Relaxed structures: Pnma Sb2S3(100) on Fm-3m BaF2(110)

2 cells of Sb2S3(100) on 3 of BaF2(110), with [010] along [1-1-2]; the film is strained by −1.8% and −5.0% in the plane and +3.3% along its normal. The learned potential PET-MAD placed the film on the substrate, for up to three pairs of terminations. DFT then relaxed up to 6 Å on each side of the interface, with the rest of the substrate held and the rest of the film rigid, and the same atoms of each slab alone.

The interface (27 Ba, 54 F, 48 S and 32 Sb atoms), relaxed in r2SCAN+rVV10:
161
Lattice="4.3524 6.1552 0 -8.7048 6.1552 0 0 0 56" pbc="T T F"
F -6.527 4.73 6.721
F -2.175 4.73 6.721
F 2.177 4.73 6.721
F -6.528 7.579 6.732
F -2.176 7.579 6.732
F 2.176 7.579 6.732
Ba -0.001 0 6.809
Ba -4.354 6.155 6.809
Ba -0.001 6.155 6.809
Ba -2.179 3.079 8.787
Ba 2.174 3.079 8.787
Ba -2.179 9.234 8.787
F 0 1.529 8.867
F -4.354 4.629 8.865
F -0.001 4.629 8.865
F -4.352 7.684 8.867
F 0 7.684 8.867
F -4.354 10.784 8.865
F -2.177 1.545 11.029
F -2.175 4.61 11.028
F 2.177 4.61 11.028
F -6.53 7.7 11.029
F -2.177 7.7 11.029
F -2.176 10.765 11.028
Ba -0.002 0 11.061
Ba -4.354 6.156 11.061
Ba -0.002 6.156 11.061
F 0 1.539 13.227
Ba -2.176 3.078 13.227
Ba 2.176 3.078 13.227
F -4.352 4.616 13.227
F 0 4.616 13.227
F -4.352 7.694 13.227
F 0 7.694 13.227
Ba -2.176 9.233 13.227
F -4.352 10.772 13.227
Ba 0 0 15.403
F -2.176 1.539 15.403
F -6.529 4.616 15.403
F -2.176 4.616 15.403
F 2.176 4.616 15.403
Ba -4.352 6.155 15.403
Ba 0 6.155 15.403
F -6.529 7.694 15.403
F -2.176 7.694 15.403
F 0 1.539 17.579
Ba -2.176 3.078 17.579
Ba 2.176 3.078 17.579
F -4.352 4.616 17.579
F 0 4.616 17.579
F -4.352 7.694 17.579
F 0 7.694 17.579
Ba -2.176 9.233 17.579
F -4.352 10.772 17.579
Ba 0.003 6.165 19.724
F -2.176 7.692 19.748
F -2.155 1.563 19.786
F -6.519 4.617 19.763
F -2.168 4.607 19.785
F 2.165 4.62 19.77
Ba -4.35 6.158 19.768
Ba 4.351 6.155 19.753
F -6.545 7.699 19.766
F -0.02 4.652 21.935
F -4.439 7.708 21.914
F 0.1 7.745 21.87
Ba -2.19 9.229 21.942
F -4.37 10.792 21.945
F -0.025 1.504 21.975
Ba -2.135 3.085 21.997
Ba 2.159 3.079 21.999
F -4.295 4.619 22.004
F -2.193 7.197 23.483
Ba 0.097 6.242 23.923
F -6.567 4.669 23.998
F -6.569 7.597 24.04
F 2.17 4.736 24.057
Ba -4.458 6.172 24.062
Ba -4.336 12.273 24.072
F -2.128 1.516 24.209
F -1.939 4.387 24.489
S -4.295 3.344 26.281
S -2.061 6.452 26.526
Sb -1.929 3.971 26.657
S -5.49 6.582 27.318
S -3.285 9.563 27.277
Sb 0.599 6.845 27.477
Sb -5.496 4.255 28.352
S -1.443 1.332 28.519
S 0.765 4.483 28.53
Sb -3.395 7.378 28.525
S -2.555 4.449 29.284
Sb -7.291 7.815 29.431
Sb -5.205 10.974 29.448
S -0.464 7.649 29.487
S -7.306 5.559 30.5
S -5.172 8.591 30.508
Sb -2.385 2.26 30.645
Sb -0.086 5.093 30.796
S 0.16 2.573 31.433
S 2.349 5.622 31.496
S -5.21 4.025 32.512
S -3.034 7.103 32.512
Sb -5.518 6.566 33.185
Sb -3.342 9.643 33.185
S -1.924 4.002 33.47
S 0.252 7.079 33.47
S -8.013 6.013 34.423
S -5.837 9.091 34.423
Sb -4.042 3.192 34.634
Sb -1.865 6.269 34.634
Sb 0.034 2.653 35.25
Sb 2.21 5.73 35.25
S -4.691 5.972 35.457
S -2.515 9.05 35.457
S -2.067 1.835 36.427
S 0.11 4.912 36.427
Sb -7.204 5.422 36.703
Sb -5.027 8.499 36.703
S 1.201 1.808 37.375
S 3.378 4.885 37.375
S -4.239 3.353 38.405
S -2.063 6.431 38.405
Sb -1.765 3.89 39.092
Sb 0.411 6.968 39.092
S -5.351 6.445 39.366
S -3.174 9.523 39.366
S -1.439 1.362 40.333
S 0.737 4.44 40.333
Sb -5.41 4.179 40.529
Sb -3.234 7.257 40.529
Sb -7.302 7.806 41.156
Sb -5.125 10.883 41.156
S -2.583 4.476 41.368
S -0.407 7.554 41.368
S -7.374 5.545 42.327
S -5.198 8.622 42.327
Sb -2.257 1.942 42.61
Sb -0.081 5.019 42.61
S 0.228 2.486 43.282
S 2.405 5.564 43.282
S -5.232 4.026 44.305
S -3.055 7.104 44.305
Sb -5.585 6.575 45.022
Sb -3.409 9.653 45.022
S -1.881 3.971 45.336
S 0.295 7.049 45.336
S -8.026 6.005 46.274
S -5.85 9.083 46.274
Sb -4.093 3.223 46.402
Sb -1.916 6.301 46.402
S -4.677 5.949 47.238
S -2.501 9.027 47.238
Sb -0.133 2.738 47.31
Sb 2.043 5.816 47.31
S -2.177 1.874 48.503
S -0.001 4.951 48.503
Sb -7.218 5.433 48.527
Sb -5.042 8.511 48.527
S -7.443 7.904 49.312
S -5.267 10.982 49.312

The strained slab of Pnma Sb2S3(100) alone (48 S and 32 Sb atoms), relaxed in r2SCAN+rVV10:
80
Lattice="4.3524 6.1552 0 -8.7048 6.1552 0 0 0 35.84" pbc="T T F"
S -4.197 3.35 6.491
S -2.021 6.428 6.491
Sb -1.79 3.956 7.29
S -5.462 6.554 7.308
Sb 0.386 7.034 7.29
S -3.286 9.632 7.308
Sb -5.576 4.327 8.483
Sb -3.4 7.404 8.483
S -1.437 1.399 8.585
S 0.74 4.476 8.585
Sb -7.345 7.886 9.424
Sb -5.169 10.964 9.424
S -2.604 4.533 9.527
S -0.428 7.61 9.527
S -7.327 5.565 10.495
S -5.15 8.642 10.495
Sb -2.324 2.023 10.803
Sb -0.148 5.101 10.803
S 0.206 2.545 11.51
S 2.382 5.623 11.51
S -5.21 4.08 12.531
S -3.034 7.157 12.531
Sb -5.518 6.62 13.205
Sb -3.342 9.698 13.205
S -1.924 4.056 13.49
S 0.252 7.134 13.49
S -8.013 6.068 14.442
S -5.837 9.145 14.442
Sb -4.042 3.246 14.653
Sb -1.865 6.324 14.653
Sb 0.034 2.707 15.269
Sb 2.21 5.785 15.269
S -4.691 6.026 15.477
S -2.515 9.104 15.477
S -2.067 1.889 16.447
S 0.11 4.967 16.447
Sb -7.204 5.476 16.723
Sb -5.027 8.554 16.723
S 1.201 1.862 17.395
S 3.378 4.94 17.395
S -4.239 3.408 18.424
S -2.063 6.485 18.424
Sb -1.765 3.945 19.112
Sb 0.411 7.022 19.112
S -5.351 6.5 19.386
S -3.174 9.577 19.386
S -1.439 1.417 20.352
S 0.737 4.494 20.352
Sb -5.41 4.234 20.548
Sb -3.234 7.312 20.548
Sb -7.302 7.86 21.175
Sb -5.125 10.938 21.175
S -2.583 4.531 21.387
S -0.407 7.609 21.387
S -7.374 5.599 22.346
S -5.198 8.677 22.346
Sb -2.257 1.996 22.63
Sb -0.081 5.074 22.63
S 0.228 2.541 23.302
S 2.404 5.619 23.302
S -5.232 4.08 24.324
S -3.055 7.158 24.324
Sb -5.585 6.63 25.041
Sb -3.409 9.707 25.041
S -1.881 4.026 25.356
S 0.295 7.103 25.356
S -8.026 6.059 26.294
S -5.85 9.137 26.294
Sb -4.093 3.278 26.422
Sb -1.916 6.355 26.422
Sb -0.133 2.792 27.33
Sb 2.043 5.87 27.33
S -4.677 6.004 27.258
S -2.501 9.081 27.258
S -2.177 1.928 28.523
S -0.001 5.006 28.523
Sb -7.218 5.487 28.547
Sb -5.042 8.565 28.547
S 1.262 1.803 29.331
S 3.438 4.881 29.331
